Relaxed surfaces of Ni3Pd4 (R-3m)

Miller indices refer to the conventional cell with roughly a = 2.7 Å, c = 45.2 Å. A slab's termination, or an adsorbate's site, needn't be the most stable one. Unless it was free, the lattice is the bulk crystal's, which may come from another functional.

A (0001) slab (6 Ni and 8 Pd atoms), relaxed in r2SCAN:
14
Lattice="2.7028 0 0 -1.3514 2.3407 0 0 0 41.6581" pbc="T T F"
Pd 0 0 7.161
Ni 0 1.56 9.192
Pd 1.351 0.78 11.29
Ni 0 0 13.395
Pd 0 1.56 15.494
Ni 1.351 0.78 17.598
Pd 0 0 19.647
Pd 0 1.56 22.011
Ni 1.351 0.78 24.061
Pd 0 0 26.164
Ni 0 1.56 28.264
Pd 1.351 0.78 30.368
Ni 0 0 32.467
Pd 0 1.56 34.497

A (10-17) slab (30 Ni and 40 Pd atoms), relaxed in r2SCAN:
70
Lattice="2.7028 0 0 0 31.6845 0 0 0 23.1513" pbc="T T F"
Pd 0 5.844 7.116
Pd 1.351 8.368 7.102
Pd 1.351 21.686 7.116
Pd 0 24.21 7.102
Pd 0 1.408 7.179
Pd 1.351 12.787 7.209
Pd 1.351 17.251 7.179
Pd 0 28.629 7.209
Ni 1.351 3.689 7.303
Ni 0 10.577 7.284
Ni 0 19.531 7.303
Ni 1.351 26.42 7.284
Ni 0 15.066 7.374
Ni 1.351 30.908 7.374
Pd 1.351 6.69 9.342
Pd 0 9.164 9.349
Pd 0 22.532 9.342
Pd 1.351 25.007 9.349
Ni 0 0.02 9.424
Pd 1.351 2.237 9.382
Ni 0 4.517 9.358
Ni 1.351 11.369 9.419
Pd 0 13.579 9.431
Ni 1.351 15.862 9.424
Pd 0 18.08 9.382
Ni 1.351 20.359 9.358
Ni 0 27.211 9.419
Pd 1.351 29.421 9.431
Ni 1.351 5.296 11.52
Ni 0 21.138 11.52
Ni 1.351 0.807 11.576
Pd 0 3.05 11.551
Pd 0 7.48 11.58
Pd 1.351 9.976 11.571
Ni 0 12.16 11.631
Pd 1.351 14.407 11.6
Ni 0 16.649 11.576
Pd 1.351 18.892 11.551
Pd 1.351 23.322 11.58
Pd 0 25.819 11.571
Ni 1.351 28.003 11.631
Pd 0 30.249 11.6
Ni 0 1.594 13.728
Pd 1.351 3.878 13.721
Ni 0 6.087 13.732
Ni 1.351 17.436 13.728
Pd 0 19.72 13.721
Ni 1.351 21.93 13.732
Pd 1.351 8.292 13.803
Pd 0 10.766 13.809
Ni 1.351 12.939 13.793
Pd 0 15.219 13.769
Pd 0 24.134 13.803
Pd 1.351 26.608 13.809
Ni 0 28.781 13.793
Pd 1.351 31.061 13.769
Ni 1.351 2.39 15.777
Ni 0 13.767 15.848
Ni 0 18.233 15.777
Ni 1.351 29.61 15.848
Pd 0 4.669 15.942
Ni 1.351 6.879 15.867
Pd 1.351 20.511 15.942
Ni 0 22.721 15.867
Pd 0 0.205 15.973
Pd 0 9.088 16.049
Pd 1.351 11.612 16.035
Pd 1.351 16.048 15.973
Pd 1.351 24.93 16.049
Pd 0 27.454 16.035
